Relaxed surfaces of Ca2Pt4GaGe3 (P-4m2)

Miller indices refer to the conventional cell with roughly a = 4.3 Å, c = 10.5 Å. A slab's termination, or an adsorbate's site, needn't be the most stable one. Unless it was free, the lattice is the bulk crystal's, which may come from another functional.

A (112) slab (10 Ca, 5 Ga, 15 Ge and 20 Pt atoms), relaxed in r2SCAN:
50
Lattice="5.9719 0 0 0 12.036 0 0 0 26.6011" pbc="T T F"
Ge 4.47 0.484 7.491
Ge 0.176 4.583 7.876
Ga 2.869 4.639 7.925
Pt 4.562 6.468 7.863
Ca 1.497 1.483 8.066
Ca 1.5 7.769 8.214
Pt 4.475 2.718 8.446
Pt 3.038 10.762 8.415
Pt 5.893 10.761 8.421
Ge 4.46 8.727 8.752
Pt 1.478 5.139 10.069
Ge 1.489 11.085 10.275
Ga 5.955 3.131 10.442
Ge 2.983 3.11 10.467
Ca 4.467 6.108 10.666
Ca 4.482 0.162 10.775
Pt 2.994 9.1 10.84
Pt 5.942 9.088 10.815
Pt 1.481 1.27 11.323
Ge 1.487 7.173 11.366
Pt 4.476 3.478 12.485
Ge 4.48 9.615 12.809
Ca 1.484 4.48 13.181
Ga 3.022 1.573 13.301
Ge 5.926 1.573 13.301
Pt 3.025 7.591 13.301
Pt 5.935 7.591 13.301
Ca 1.484 10.702 13.421
Ge 4.48 5.568 13.792
Pt 4.476 11.704 14.116
Ge 1.487 8.01 15.235
Pt 1.481 1.877 15.278
Ca 4.482 2.985 15.826
Pt 2.994 6.083 15.761
Pt 5.942 6.095 15.786
Ca 4.467 9.075 15.936
Ge 2.983 0.037 16.134
Ga 5.955 0.016 16.159
Ge 1.489 4.098 16.327
Pt 1.478 10.044 16.532
Ge 4.46 6.456 17.849
Pt 4.475 0.429 18.155
Pt 3.038 4.421 18.186
Pt 5.893 4.422 18.18
Ca 1.5 7.414 18.388
Ca 1.497 1.664 18.535
Pt 4.562 8.715 18.738
Ga 2.869 10.544 18.676
Ge 0.176 10.599 18.725
Ge 4.47 2.663 19.11

A (100) slab (6 Ca, 3 Ga, 9 Ge and 12 Pt atoms), relaxed in r2SCAN with the first 10 atoms held:
30
Lattice="4.2228 0 0 0 10.45 0 0 0 25.5769" pbc="T T F"
Pt 0 0 11.733
Ca 2.111 2.631 11.733
Ge 0 5.225 11.733
Pt 2.111 6.619 11.733
Ge 2.111 9.058 11.733
Pt 2.111 0 13.844
Ge 0 1.392 13.844
Pt 0 3.831 13.844
Ga 2.111 5.225 13.844
Ca 0 7.819 13.844
Ge 2.111 9.385 7.332
Ge 0 5.518 7.41
Pt 2.111 6.866 7.499
Ca 2.111 2.512 7.657
Pt 0 10.447 7.849
Pt 0 3.955 9.408
Ga 2.111 5.347 9.521
Ca 0 7.916 9.592
Pt 2.111 0.121 9.737
Ge 0 1.528 9.765
Ge 2.111 8.948 15.83
Pt 0 10.365 15.854
Ca 2.111 2.55 15.99
Ge 0 5.138 16.029
Pt 2.111 6.525 16.112
Pt 2.111 0.023 17.746
Ca 0 7.95 17.892
Pt 0 3.562 18.002
Ga 2.111 4.951 18.201
Ge 0 1.082 18.281

A (101) slab (12 Ca, 6 Ga, 18 Ge and 24 Pt atoms), relaxed in r2SCAN with the first 24 atoms held:
60
Lattice="8.4455 0 0 0 11.2709 0 0 0 26.7514" pbc="T T F"
Ca 2.111 0.858 11.425
Ca 6.334 0.858 11.425
Ca 0 6.458 11.411
Ca 4.223 6.458 11.411
Ge 0 3.262 12.397
Ge 4.223 3.262 12.397
Pt 2.111 8.898 12.397
Pt 6.334 8.898 12.397
Pt 2.111 4.555 12.919
Pt 6.334 4.555 12.919
Ge 0 10.188 12.918
Ge 4.223 10.188 12.918
Pt 0 1.179 13.832
Pt 4.223 1.179 13.832
Ge 2.111 6.816 13.833
Ge 6.334 6.816 13.833
Ga 2.111 2.471 14.354
Ga 6.334 2.471 14.354
Pt 0 8.107 14.354
Pt 4.223 8.107 14.354
Ca 0 4.876 15.326
Ca 4.223 4.876 15.326
Ca 2.111 10.546 15.34
Ca 6.334 10.546 15.34
Ca 2.111 2.665 7.815
Ca 6.334 2.665 7.815
Ge 0 4.985 8.33
Ge 4.223 4.985 8.33
Ge 0 0.541 8.831
Ge 4.223 0.541 8.831
Pt 2.111 6.071 9.004
Pt 6.334 6.071 9.004
Pt 2.111 10.679 8.951
Pt 6.334 10.679 8.951
Pt 0 2.792 9.893
Pt 4.223 2.792 9.893
Ge 2.111 8.374 9.863
Ge 6.334 8.374 9.863
Ga 2.111 4.075 10.474
Ga 6.334 4.075 10.474
Pt 0 9.58 10.494
Pt 4.223 9.58 10.494
Ge 0 1.667 16.272
Ge 4.223 1.667 16.272
Pt 2.111 7.414 16.261
Pt 6.334 7.414 16.261
Pt 2.111 2.949 16.863
Pt 6.334 2.949 16.863
Ge 0 8.628 16.875
Ge 4.223 8.628 16.875
Pt 0 10.921 17.714
Pt 4.223 10.921 17.714
Pt 0 6.33 17.813
Pt 4.223 6.33 17.813
Ge 2.111 5.224 17.906
Ge 6.334 5.224 17.906
Ga 2.111 0.755 18.445
Ga 6.334 0.755 18.445
Ca 0 3.175 18.888
Ca 4.223 3.175 18.888

A (102) slab (8 Ca, 4 Ga, 12 Ge and 16 Pt atoms), relaxed in r2SCAN with the first 13 atoms held:
40
Lattice="4.2228 0 0 0 13.4361 0 0 0 28.169" pbc="T T F"
Ge 0 1.409 12.436
Ca 0 4.754 12.425
Pt 0 8.128 12.436
Pt 0 12.434 13.202
Pt 2.111 2.494 13.313
Ga 2.111 0.082 14.079
Pt 2.111 6.8 14.079
Ca 2.111 10.174 14.09
Ge 2.111 4.391 14.846
Ge 0 7.883 14.953
Ca 0 2.099 15.709
Pt 0 5.473 15.721
Ge 0 12.191 15.721
Pt 2.111 12.232 8.135
Ge 2.111 9.772 8.309
Ge 0 13.392 8.328
Ge 0 4.217 9.101
Ca 0 7.465 9.209
Pt 0 10.713 9.241
Pt 0 1.829 9.921
Pt 2.111 5.228 9.895
Ga 2.111 2.85 10.771
Pt 2.111 9.407 10.834
Ca 2.111 12.93 10.876
Ge 2.111 7.004 11.557
Ge 0 10.527 11.697
Pt 0 9.777 16.527
Pt 2.111 13.302 16.656
Pt 2.111 4.178 17.32
Ca 2.111 7.528 17.328
Ga 2.111 10.858 17.336
Ge 0 5.27 18.192
Ge 2.111 1.739 18.315
Pt 0 2.84 18.737
Ca 0 12.775 18.915
Ge 0 9.419 19.079
Pt 2.111 10.378 19.78
Pt 0 6.986 19.888
Ca 2.111 4.639 20.337
Ga 2.111 7.963 20.729

A (103) slab (8 Ca, 4 Ga, 12 Ge and 16 Pt atoms), relaxed in r2SCAN with the first 20 atoms held:
40
Lattice="4.2228 0 0 0 16.4222 0 0 0 24.4248" pbc="T T F"
Ge 0 3.325 10.197
Pt 2.111 11.536 10.197
Pt 0 0.809 10.465
Ge 2.111 9.021 10.467
Ca 0 6.604 10.854
Ca 2.111 14.839 10.883
Pt 2.111 4.212 11.272
Ge 0 12.422 11.271
Ga 2.111 1.696 11.541
Pt 0 9.907 11.541
Ge 0 0.067 12.884
Pt 2.111 8.278 12.884
Ge 2.111 5.764 13.154
Pt 0 13.974 13.152
Ca 0 3.346 13.541
Ca 2.111 11.582 13.571
Pt 2.111 0.954 13.959
Ge 0 9.164 13.958
Pt 0 6.65 14.228
Ga 2.111 14.861 14.228
Ge 0 6.771 7.438
Ge 2.111 12.308 7.775
Pt 0 4.297 7.95
Pt 2.111 14.772 7.993
Ca 0 9.894 8.24
Ca 2.111 1.817 8.293
Pt 2.111 7.581 8.492
Ge 0 15.795 8.456
Ga 2.111 5.1 8.868
Pt 0 13.079 8.866
Pt 2.111 5.12 15.56
Ge 0 13.196 15.619
Pt 0 10.675 15.87
Ge 2.111 2.431 15.952
Ca 0 0.031 16.133
Ca 2.111 8.29 16.157
Pt 0 3.432 16.443
Pt 2.111 13.976 16.525
Ge 0 5.899 16.658
Ga 2.111 11.429 16.944

A (201) slab (12 Ca, 6 Ga, 18 Ge and 24 Pt atoms), relaxed in r2SCAN with the first 22 atoms held:
60
Lattice="4.2228 0 0 0 21.3223 0 0 0 27.4374" pbc="T T F"
Ge 0 4.285 11.649
Ga 2.111 14.946 11.649
Pt 2.111 5.651 11.925
Ca 0 17.489 12.163
Ge 2.111 8.042 12.408
Pt 0 9.407 12.684
Pt 2.111 20.068 12.684
Ge 0 0.11 12.96
Ca 2.111 11.986 13.205
Pt 0 2.501 13.443
Ga 2.111 3.867 13.719
Ge 0 14.528 13.719
Pt 2.111 15.894 13.995
Ca 0 6.409 14.232
Ge 2.111 18.285 14.478
Pt 2.111 8.989 14.753
Pt 0 19.65 14.753
Ge 0 10.353 15.029
Ca 2.111 0.907 15.275
Pt 0 12.744 15.512
Ge 0 3.449 15.788
Ga 2.111 14.11 15.788
Ge 0 5.313 7.616
Pt 2.111 6.655 7.931
Ge 2.111 9.179 8.126
Ca 0 18.589 8.287
Ge 0 0.895 8.655
Pt 0 10.124 8.833
Pt 2.111 21.017 8.902
Pt 0 3.346 9.23
Ca 2.111 12.69 9.154
Ge 0 15.467 9.432
Ga 2.111 4.709 9.524
Pt 2.111 16.724 9.692
Ca 0 7.337 10.12
Ge 2.111 19.056 10.419
Pt 2.111 9.885 10.72
Pt 0 20.429 10.7
Ge 0 11.243 11.011
Ca 2.111 1.773 11.103
Pt 0 13.67 11.235
Pt 2.111 4.736 16.195
Ca 0 16.676 16.342
Ge 2.111 7.153 16.434
Pt 0 8.519 16.717
Pt 2.111 19.302 16.744
Ge 0 20.666 17.017
Ca 2.111 11.048 17.291
Pt 0 1.661 17.738
Ge 0 13.769 17.858
Ga 2.111 2.954 18.055
Pt 2.111 15.127 18.143
Ca 0 5.725 18.244
Pt 2.111 8.306 18.607
Pt 0 18.746 18.567
Ge 2.111 17.579 18.85
Ca 2.111 21.136 19.19
Ge 0 9.252 19.329
Pt 0 11.768 19.359
Ga 2.111 13.091 19.777
